Relaxed structures from a DFT study of the aqueous cleavage of the Si-O bond of Si(OSiH3)2(OCH3)-OSiH3 (a cluster model of SiO2) by HF with H3O⁺; 3 further explicit waters, its parts already together

They can include metastable forms and fragments. Learned potentials proposed many of the starting structures.

The reactants' complex (1 C, 1 F, 22 H, 8 O and 4 Si atoms, charge +1, singlet), relaxed in B3LYP-D4 in a continuum of water:
36
pbc="F F F"
C -2.487 0.864 -1.411
O -1.315 0.958 -0.574
Si 0.178 0.462 -1.041
O 0.652 1.209 -2.386
Si 0.995 2.539 -3.304
O 1.135 0.739 0.215
Si 2.512 1.358 0.886
O 0.127 -1.141 -1.366
Si 0.381 -2.104 -2.71
F -2.616 -1.757 1.727
O -0.544 -2.561 0.963
O 1.191 -1.79 2.857
O -2.001 0.678 1.943
O 0.061 0.66 3.389
H -3.33 1.281 -0.847
H -2.339 1.443 -2.334
H -2.692 -0.188 -1.66
H 1.547 2.066 -4.592
H 1.989 3.377 -2.595
H -0.249 3.309 -3.53
H 3.092 0.331 1.779
H 2.172 2.576 1.652
H 3.469 1.69 -0.196
H 0.099 -3.49 -2.283
H -0.541 -1.687 -3.789
H 1.786 -1.965 -3.153
H -1.151 0.691 2.556
H -1.624 -2.155 1.347
H -0.3 -2.099 0.129
H 0.143 -2.302 1.64
H 2.113 -1.695 2.564
H 1.223 -2.412 3.602
H -1.705 0.886 1.003
H -2.319 -0.286 1.907
H -0.144 0.738 4.334
H 0.492 -0.223 3.278

The products' complex (1 C, 1 F, 22 H, 8 O and 4 Si atoms, charge +1, singlet), relaxed in B3LYP-D4 in a continuum of water:
36
pbc="F F F"
C 0.449 -1.166 -2.672
O 0.983 -0.929 -1.352
Si 0.635 -1.813 -0.026
O -0.94 -1.871 0.259
Si -2.438 -2.573 0.217
O 1.483 -1.21 1.179
Si 2.174 -1.095 2.675
O -0.727 1.338 1.18
Si -1.594 0.668 2.421
F 1.121 -3.32 -0.309
O -1.722 1.341 -1.322
O 1.69 2.487 0.94
O 0.312 2.547 -2.737
O 2.12 1.45 -1.324
H -0.644 -1.282 -2.629
H 0.903 -2.071 -3.102
H 0.7 -0.296 -3.29
H -2.885 -2.809 1.607
H -3.361 -1.645 -0.472
H -2.352 -3.855 -0.52
H 2.043 0.305 3.135
H 3.603 -1.461 2.555
H 1.487 -2.014 3.61
H -2.878 0.135 1.907
H -1.857 1.712 3.441
H -0.818 -0.423 3.055
H 0.257 3.51 -2.632
H -1.097 1.306 0.259
H -2.583 1.79 -1.341
H -1.898 0.447 -1.658
H 2.289 2.218 1.653
H 0.81 2.077 1.153
H -0.491 2.183 -2.291
H 1.772 0.51 -1.274
H 2.015 1.86 -0.372
H 1.439 1.95 -1.924

An intermediate (1 C, 1 F, 22 H, 8 O and 4 Si atoms, charge +1, singlet), relaxed in B3LYP-D4 in a continuum of water:
36
pbc="F F F"
C -2.151 1.606 -0.736
O -1.168 0.561 -0.71
Si 0.692 0.762 -0.416
O 0.642 2.099 -1.369
Si 1.706 3.27 -1.836
O 0.81 -0.75 -1.048
Si 2.026 -1.765 -1.507
O 0.352 0.96 1.2
Si 1.359 1.31 2.48
F 2.381 0.887 -0.153
O -2 -0.121 2.205
O -1.76 -2.382 1.099
O -2.055 -1.816 -1.477
O 0.611 -3.038 1.848
H -1.87 2.358 0.01
H -3.125 1.173 -0.473
H -2.192 2.064 -1.734
H 2.279 3.963 -0.658
H 2.801 2.692 -2.652
H 0.944 4.241 -2.655
H 2.857 -2.16 -0.345
H 1.382 -2.969 -2.082
H 2.882 -1.123 -2.533
H 2.103 2.566 2.238
H 2.299 0.193 2.726
H 0.472 1.476 3.654
H -2.967 -1.896 -1.801
H -1.248 0.371 1.801
H -1.915 -1.454 1.547
H -2.8 0.36 1.943
H -1.841 -2.25 0.107
H -0.802 -2.66 1.326
H -1.501 -2.289 -2.12
H -1.494 -0.3 -1.094
H 1.091 -3.672 1.29
H 1.199 -2.269 1.923

An intermediate (1 C, 1 F, 22 H, 8 O and 4 Si atoms, charge +1, singlet), relaxed in B3LYP-D4 in a continuum of water:
36
pbc="F F F"
C 0.818 -1.616 -2.461
O 0.387 -0.873 -1.307
Si 0.166 -1.527 0.209
O -1.172 -2.426 0.462
Si -2.745 -2.351 0.945
O 0.99 -0.903 1.485
Si 2.338 -1.263 2.371
O -0.959 0.123 0.496
Si -0.828 1.156 1.829
F 1.179 -2.834 -0.013
O -2.477 0.973 -1.457
O 3.003 1.812 0.368
O -0.733 3.109 -1.332
O 1.271 1.546 -1.518
H 0.201 -2.516 -2.592
H 1.874 -1.905 -2.366
H 0.692 -0.962 -3.333
H -2.856 -1.661 2.252
H -3.564 -1.637 -0.062
H -3.227 -3.745 1.077
H 2.525 -0.15 3.329
H 3.524 -1.378 1.493
H 2.139 -2.533 3.11
H -0.981 0.374 3.069
H -1.96 2.099 1.677
H 0.446 1.898 1.808
H -1.482 2.485 -1.473
H -1.558 0.41 -0.264
H -3.423 1.017 -1.241
H -2.419 0.429 -2.26
H 3.694 2.465 0.171
H 2.597 2.116 1.196
H -0.784 3.753 -2.056
H 0.89 0.609 -1.418
H 1.941 1.692 -0.759
H 0.491 2.217 -1.434

An intermediate (1 C, 1 F, 22 H, 8 O and 4 Si atoms, charge +1, singlet), relaxed in B3LYP-D4 in a continuum of water:
36
pbc="F F F"
C 1.965 -0.175 2.304
O 0.977 -0.129 1.26
Si 0.495 -1.442 0.345
O -1.068 -0.322 -0.058
Si -1.653 -0.011 -1.615
O 0.667 -1.428 -1.293
Si 1.772 -1.945 -2.408
O -0.491 -2.539 1.051
Si -2.075 -2.929 1.276
F 1.89 -2.33 0.617
O 1.953 2.069 -2.101
O -2.111 1.08 1.794
O 1.007 2.234 0.275
O -1.338 3.364 0.433
H 2.971 -0.309 1.883
H 1.914 0.782 2.84
H 1.746 -0.993 3.005
H -2.885 0.778 -1.381
H -0.697 0.793 -2.4
H -1.983 -1.279 -2.289
H 1.922 -3.418 -2.351
H 3.084 -1.297 -2.17
H 1.252 -1.545 -3.735
H -2.796 -2.955 -0.02
H -2.111 -4.276 1.89
H -2.728 -1.955 2.182
H 0.925 1.29 0.658
H 1.342 1.621 -2.709
H 2.761 1.53 -2.114
H 0.098 2.68 0.279
H -1.478 0.215 0.722
H -1.909 1.987 1.471
H -1.842 3.445 -0.394
H 1.358 2.161 -0.688
H -1.623 0.986 2.628
H -1.311 4.258 0.811
